Relaxed crystal structures

CPNCl2 (P21/m), relaxed in r2SCAN+D4:
{"group": "P2_1/m", "cell": {"a": 6.176, "b": 6.826, "c": 5.844, "beta": 102.77}, "sites": [["P", "2e", 0.2189, 0.25, 0.6196], ["C", "2e", 0.5165, 0.25, 0.6483], ["N", "2e", 0.702, 0.25, 0.6399], ["Cl", "4f", 0.2104, 0.0169, 0.8377]]}

CH2P2Cl4 (C2), relaxed in r2SCAN+D4:
{"group": "C2", "cell": {"a": 16.327, "b": 4.961, "c": 5.393, "beta": 105.55}, "sites": [["C", "2a", 0, 0, 0], ["P", "4c", 0.0951, 0.7847, 0.0358], ["Cl", "4c", 0.1844, 0.0856, 0.0806], ["Cl", "4c", 0.1075, 0.6659, 0.4126], ["H", "4c", 0.0072, 0.1268, 0.1702]]}

PNH3Cl3 (Cm), relaxed in r2SCAN+D4:
{"group": "Cm", "cell": {"a": 11.923, "b": 6.417, "c": 5.802, "beta": 139.24}, "sites": [["P", "2a", 0, 0, 0], ["N", "2a", 0.1295, 0, 0.9224], ["Cl", "2a", 0.7927, 0, 0.0961], ["Cl", "4b", 0.1282, 0.2441, 0.3447], ["H", "2a", 0.0356, 0, 0.6477], ["H", "4b", 0.2029, 0.1327, 0.0182]]}

PNH3Cl3 (Cm), relaxed in r2SCAN+D4:
{"group": "Cm", "cell": {"a": 7.82, "b": 9.172, "c": 4.705, "beta": 123.39}, "sites": [["P", "2a", 0, 0, 0], ["N", "2a", 0.3099, 0, 0.1036], ["Cl", "2a", 0.6843, 0, 0.9232], ["Cl", "4b", 0.0999, 0.176, 0.3381], ["H", "2a", 0.2951, 0, 0.8754], ["H", "4b", 0.3927, 0.0891, 0.2354]]}

PNH3Cl3 (Cm), relaxed in r2SCAN:
{"group": "Cm", "cell": {"a": 8.002, "b": 9.386, "c": 4.879, "beta": 124.03}, "sites": [["P", "2a", 0, 0, 0], ["N", "2a", 0.3145, 0, 0.0996], ["Cl", "2a", 0.6953, 0, 0.9206], ["Cl", "4b", 0.1039, 0.1717, 0.3291], ["H", "2a", 0.2957, 0, 0.876], ["H", "4b", 0.3967, 0.0872, 0.2263]]}

PNH3Cl3 (Cmc21), no spin, relaxed in r2SCAN+D4:
{"group": "Cmc2_1", "cell": {"a": 9.088, "b": 7.294, "c": 8.4}, "sites": [["P", "4a", 0, 0.9748, 0], ["N", "4a", 0, 0.2277, 0.0503], ["Cl", "4a", 0, 0.6181, 0.8933], ["Cl", "8b", 0.1762, 0.9232, 0.1485], ["H", "4a", 0, 0.2656, 0.1714], ["H", "8b", 0.089, 0.2899, -0.0011]]}

PNH3Cl3 (Cm), relaxed in r2SCAN+D4:
{"group": "Cm", "cell": {"a": 7.588, "b": 8.98, "c": 4.596, "beta": 122.15}, "sites": [["P", "2a", 0, 0, 0], ["N", "2a", 0.2788, 0, 0.1063], ["H", "2a", 0.3939, 0, 0.3703], ["H", "4b", 0.304, 0.0907, 0.999], ["Cl", "2a", 0.6117, 0, 0.878], ["Cl", "4b", 0.0648, 0.1791, 0.3256]]}

PNH3Cl3 (P21/m), no spin, relaxed in r2SCAN+D4:
{"group": "P2_1/m", "cell": {"a": 4.614, "b": 7.997, "c": 7.98, "beta": 100.96}, "sites": [["P", "2e", 0.1011, 0.25, 0.238], ["N", "2e", 0.1773, 0.25, 0.9339], ["H", "2e", 0.3962, 0.25, 0.932], ["H", "4f", 0.087, 0.148, 0.8685], ["Cl", "2e", 0.0695, 0.25, 0.5001], ["Cl", "4f", 0.3881, 0.0467, 0.2552]]}

PNH3Cl3 (P21/m), relaxed in r2SCAN+D4:
{"group": "P2_1/m", "cell": {"a": 7.922, "b": 7.934, "c": 4.913, "beta": 124.88}, "sites": [["P", "2e", 0.6349, 0.25, 0.6458], ["N", "2e", 0.9002, 0.25, 0.7493], ["H", "2e", 0.0139, 0.25, 0.0101], ["H", "4f", 0.9228, 0.353, 0.6482], ["Cl", "2e", 0.2027, 0.25, 0.5037], ["Cl", "4f", 0.6918, 0.4496, -0.0476]]}

PNH3Cl3 (Pmn21), relaxed in r2SCAN+D4:
{"group": "Pmn2_1", "cell": {"a": 6.569, "b": 4.577, "c": 9.628}, "sites": [["P", "2a", 0, 0.1243, 0], ["N", "2a", 0, 0.1917, 0.2253], ["Cl", "2a", 0, 0.0729, 0.7624], ["Cl", "4b", 0.2462, 0.4076, -0.0034], ["H", "2a", 0, 0.404, 0.2554], ["H", "4b", 0.1279, 0.0944, 0.2634]]}

PNH3Cl3 (Pmn21), relaxed in r2SCAN+D4:
{"group": "Pmn2_1", "cell": {"a": 8.754, "b": 4.705, "c": 6.225}, "sites": [["P", "2a", 0, 0.0221, 0], ["N", "2a", 0, 0.853, 0.2789], ["Cl", "2a", 0, 0.3204, 0.6317], ["Cl", "4b", 0.186, 0.2685, 0.0884], ["H", "2a", 0, 0.0028, 0.4037], ["H", "4b", 0.0935, 0.7256, 0.297]]}

P2NCl7 (R-3), relaxed in r2SCAN+D4:
{"group": "R-3", "cell": {"a": 8.959, "c": 11.198}, "sites": [["N", "3a", 0, 0, 0], ["P", "6c", 0, 0, 0.1373], ["Cl", "3b", 0, 0, 0.5], ["Cl", "18f", 0.0833, 0.2352, 0.1985]]}

PNH3Cl3 (P21/m), no spin, relaxed in r2SCAN+D4:
{"group": "P2_1/m", "cell": {"a": 5.549, "b": 8.168, "c": 6.299, "beta": 67.07}, "sites": [["P", "2e", 0.9682, 0.25, 0.0824], ["N", "2e", 0.1481, 0.25, 0.2961], ["Cl", "2e", 0.7072, 0.25, 0.8156], ["Cl", "4f", 0.7394, 0.0552, 0.2607], ["H", "2e", 0.0204, 0.25, 0.4681], ["H", "4f", 0.2663, 0.1493, 0.2615]]}

PNH3Cl3 (P21/m), relaxed in r2SCAN+rVV10:
{"group": "P2_1/m", "cell": {"a": 5.519, "b": 8.002, "c": 6.257, "beta": 112.4}, "sites": [["P", "2e", 0.0254, 0.25, 0.0893], ["N", "2e", 0.8454, 0.25, 0.3033], ["H", "2e", 0.9741, 0.25, 0.4755], ["H", "4f", 0.2731, 0.6469, 0.7307], ["Cl", "2e", 0.2949, 0.25, 0.8178], ["Cl", "4f", 0.2556, 0.0513, 0.2663]]}

PNH3Cl3 (P21/m), relaxed in r2SCAN+D4:
{"group": "P2_1/m", "cell": {"a": 4.612, "b": 8.003, "c": 7.979, "beta": 100.98}, "sites": [["P", "2e", 0.1011, 0.25, 0.238], ["N", "2e", 0.1768, 0.25, 0.9339], ["H", "2e", 0.3958, 0.25, 0.9319], ["H", "4f", 0.0863, 0.1481, 0.8684], ["Cl", "2e", 0.07, 0.25, 0.5003], ["Cl", "4f", 0.3883, 0.0468, 0.2551]]}

PNH3Cl3 (P21/m), relaxed in r2SCAN+rVV10:
{"group": "P2_1/m", "cell": {"a": 4.874, "b": 7.924, "c": 6.452, "beta": 93.01}, "sites": [["P", "2e", 0.5084, 0.25, 0.3684], ["N", "2e", 0.3441, 0.25, 1.1013], ["H", "2e", 0.4915, 0.25, 0.9855], ["H", "4f", 0.2192, 0.1467, 1.0794], ["Cl", "2e", -0.1986, 0.25, 0.7935], ["Cl", "4f", 0.7599, 0.05, 0.3073]]}

PNH3Cl3 (Pmn21), relaxed in r2SCAN+rVV10:
{"group": "Pmn2_1", "cell": {"a": 8.682, "b": 4.663, "c": 6.223}, "sites": [["P", "2a", 0, 0.0146, 0], ["N", "2a", 0, 0.8471, 0.2775], ["Cl", "2a", 0, 0.3202, 0.6268], ["Cl", "4b", 0.1875, 0.2654, 0.0864], ["H", "2a", 0, -0.0002, 0.4021], ["H", "4b", 0.0944, 0.7183, 0.2965]]}
